Relaxed surfaces of Mo2P (Pnma)

Miller indices refer to the conventional cell with roughly a = 8.9 Å, b = 3.2 Å, c = 6.3 Å. A slab's termination, or an adsorbate's site, needn't be the most stable one. Unless it was free, the lattice is the bulk crystal's, which may come from another functional.

A (210) slab (24 Mo and 12 P atoms), relaxed in RPBE:
36
Lattice="6.3678 0 0 0 10.9957 0 0 0 21.656" pbc="T T F"
P 0.787 0.042 7.277
P 2.397 5.54 7.277
Mo 0.785 3.889 8.217
Mo 3.983 3.873 8.187
Mo 2.399 9.387 8.217
Mo 5.569 9.371 8.187
Mo 2.293 1.543 8.445
Mo 5.637 1.606 8.445
Mo 0.891 7.041 8.445
Mo 3.914 7.104 8.445
P 5.567 5.425 9.087
P 3.985 10.923 9.087
P 2.413 3.731 9.916
P 0.771 9.229 9.916
Mo 0.783 2.041 10.62
Mo 2.401 7.539 10.62
Mo 4.006 2.034 10.67
Mo 5.546 7.531 10.67
Mo 0.822 5.193 10.986
Mo 3.967 5.186 11.036
Mo 2.362 10.691 10.986
Mo 5.584 10.684 11.036
P 5.597 3.496 11.74
P 3.955 8.994 11.74
P 2.383 1.802 12.569
P 0.801 7.3 12.569
Mo 0.731 0.123 13.211
Mo 4.075 0.186 13.211
Mo 2.453 5.621 13.211
Mo 5.477 5.684 13.211
Mo 3.969 3.338 13.439
Mo 5.583 8.836 13.439
Mo 0.799 3.354 13.469
Mo 2.385 8.852 13.469
P 5.58 1.687 14.379
P 3.971 7.185 14.379

A (210) slab with N added as an adsorbate (24 Mo, 1 N and 12 P atoms), relaxed in RPBE with the first 18 atoms held:
37
Lattice="6.3678 0 0 0 10.9957 0 0 0 21.656" pbc="T T F"
P 0.787 0.042 6.027
P 2.397 5.54 6.027
Mo 3.983 3.873 6.937
Mo 5.569 9.371 6.937
Mo 0.785 3.889 6.967
Mo 2.399 9.387 6.967
Mo 2.293 1.543 7.195
Mo 5.637 1.606 7.195
Mo 0.891 7.041 7.195
Mo 3.914 7.104 7.195
P 5.567 5.425 7.837
P 3.985 10.923 7.837
P 2.413 3.731 8.666
P 0.771 9.229 8.666
Mo 0.783 2.041 9.37
Mo 4.006 2.034 9.42
Mo 2.401 7.539 9.37
Mo 5.546 7.531 9.42
Mo 0.816 5.18 9.715
Mo 3.963 5.188 9.772
Mo 2.359 10.693 9.758
Mo 5.575 10.686 9.819
P 5.592 3.499 10.482
P 3.969 9.016 10.539
P 2.379 1.797 11.33
P 0.799 7.23 11.258
Mo 4.121 0.254 11.934
Mo 2.46 5.615 11.943
Mo 0.622 0.26 12.044
Mo 5.472 5.673 11.952
Mo 0.806 3.391 12.207
Mo 3.944 3.373 12.168
Mo 2.341 8.723 12.283
Mo 5.655 8.731 12.289
P 5.516 1.805 13.194
P 3.984 7.153 13.213
N 0.896 9.723 13.161

A (210) slab with N added as an adsorbate (24 Mo, 1 N and 12 P atoms), relaxed in RPBE with the first 18 atoms held:
37
Lattice="6.3678 0 0 0 10.9957 0 0 0 21.656" pbc="T T F"
P 0.787 0.042 6.027
P 2.397 5.54 6.027
Mo 3.983 3.873 6.937
Mo 5.569 9.371 6.937
Mo 0.785 3.889 6.967
Mo 2.399 9.387 6.967
Mo 2.293 1.543 7.195
Mo 5.637 1.606 7.195
Mo 0.891 7.041 7.195
Mo 3.914 7.104 7.195
P 5.567 5.425 7.837
P 3.985 10.923 7.837
P 2.413 3.731 8.666
P 0.771 9.229 8.666
Mo 0.783 2.041 9.37
Mo 4.006 2.034 9.42
Mo 2.401 7.539 9.37
Mo 5.546 7.531 9.42
Mo 0.834 5.208 9.738
Mo 2.356 10.703 9.73
Mo 3.979 5.173 9.76
Mo 5.587 10.692 9.772
P 5.583 3.524 10.484
P 3.962 9.009 10.48
P 2.368 1.831 11.314
P 0.812 7.434 11.253
Mo 4.051 0.203 11.931
Mo 0.732 0.134 11.96
Mo 2.411 5.76 12.066
Mo 5.646 5.762 12.08
Mo 3.979 3.314 12.167
Mo 2.413 8.901 12.223
Mo 5.579 8.882 12.186
Mo 0.703 3.285 12.267
N 0.929 4.997 13.118
P 5.521 1.649 13.182
P 4.02 7.252 13.189
